Relaxed structures: CsBaIrH6

In CsBaIrH6, every Ba atom was replaced by Ca or Sr. Each began in the structure of CsBaIrH6, and the atoms and the lattice relaxed within its symmetry.

CsBaIrH6 (F-43m), relaxed in r2SCAN+SOC (our DFT code):
{"group": "F-43m", "cell": {"a": 8.374}, "sites": [["Ba", "4b", 0, 0, 0.5], ["Cs", "4a", 0, 0, 0], ["H", "24g", 0.0494, 0.25, 0.25], ["Ir", "4c", 0.25, 0.25, 0.25]]}

CsBaIrH6 (F-43m), relaxed in rev-vdW-DF2 (CP2K):
{"group": "F-43m", "cell": {"a": 8.376}, "sites": [["Ba", "4b", 0, 0, 0.5], ["Cs", "4a", 0, 0, 0], ["H", "24g", 0.0476, 0.25, 0.25], ["Ir", "4c", 0.25, 0.25, 0.25]]}

CsCaIrH6 (F-43m), unstable to distortion according to a learned potential, relaxed in PBEsol (our DFT code):
{"group": "F-43m", "cell": {"a": 7.946}, "sites": [["Ca", "4b", 0, 0, 0.5], ["Cs", "4a", 0, 0, 0], ["H", "24g", 0.0386, 0.25, 0.25], ["Ir", "4c", 0.25, 0.25, 0.25]]}

CsCaIrH6 (F-43m), unstable to distortion according to a learned potential, relaxed in r2SCAN+SOC (our DFT code):
{"group": "F-43m", "cell": {"a": 8.034}, "sites": [["Ca", "4b", 0, 0, 0.5], ["Cs", "4a", 0, 0, 0], ["H", "24g", 0.0413, 0.25, 0.25], ["Ir", "4c", 0.25, 0.25, 0.25]]}

CsCaIrH6 (F-43m), unstable to distortion according to a learned potential, relaxed in rev-vdW-DF2 (CP2K):
{"group": "F-43m", "cell": {"a": 8.044}, "sites": [["Ca", "4b", 0, 0, 0.5], ["Cs", "4a", 0, 0, 0], ["H", "24g", 0.0395, 0.25, 0.25], ["Ir", "4c", 0.25, 0.25, 0.25]]}

CsSrIrH6 (F-43m), relaxed in PBEsol (our DFT code):
{"group": "F-43m", "cell": {"a": 8.092}, "sites": [["Cs", "4a", 0, 0, 0], ["H", "24g", 0.0423, 0.25, 0.25], ["Ir", "4c", 0.25, 0.25, 0.25], ["Sr", "4b", 0, 0, 0.5]]}

CsSrIrH6 (F-43m), relaxed in r2SCAN+SOC (our DFT code):
{"group": "F-43m", "cell": {"a": 8.183}, "sites": [["Cs", "4a", 0, 0, 0], ["H", "24g", 0.0449, 0.25, 0.25], ["Ir", "4c", 0.25, 0.25, 0.25], ["Sr", "4b", 0, 0, 0.5]]}

CsSrIrH6 (F-43m), relaxed in rev-vdW-DF2 (CP2K):
{"group": "F-43m", "cell": {"a": 8.183}, "sites": [["Cs", "4a", 0, 0, 0], ["H", "24g", 0.0429, 0.25, 0.25], ["Ir", "4c", 0.25, 0.25, 0.25], ["Sr", "4b", 0, 0, 0.5]]}

CsSrIrH6 (F-43m), held on the lattice of CsBaIrH6, relaxed in r2SCAN (our DFT code):
{"group": "F-43m", "cell": {"a": 8.377}, "sites": [["Cs", "4a", 0, 0, 0], ["H", "24g", 0.0493, 0.25, 0.25], ["Ir", "4c", 0.25, 0.25, 0.25], ["Sr", "4b", 0, 0, 0.5]]}

CsSrIrH6 (F-43m), held on the lattice of CsBaIrH6, relaxed in PBEsol (our DFT code):
{"group": "F-43m", "cell": {"a": 8.27}, "sites": [["Cs", "4a", 0, 0, 0], ["H", "24g", 0.0465, 0.25, 0.25], ["Ir", "4c", 0.25, 0.25, 0.25], ["Sr", "4b", 0, 0, 0.5]]}

CsSrIrH6 (F-43m), held on the lattice of CsBaIrH6, relaxed in r2SCAN+SOC (our DFT code):
{"group": "F-43m", "cell": {"a": 8.374}, "sites": [["Cs", "4a", 0, 0, 0], ["H", "24g", 0.0492, 0.25, 0.25], ["Ir", "4c", 0.25, 0.25, 0.25], ["Sr", "4b", 0, 0, 0.5]]}

CsSrIrH6 (F-43m), held on the lattice of CsBaIrH6, relaxed in rev-vdW-DF2 (CP2K):
{"group": "F-43m", "cell": {"a": 8.377}, "sites": [["Cs", "4a", 0, 0, 0], ["H", "24g", 0.0473, 0.25, 0.25], ["Ir", "4c", 0.25, 0.25, 0.25], ["Sr", "4b", 0, 0, 0.5]]}
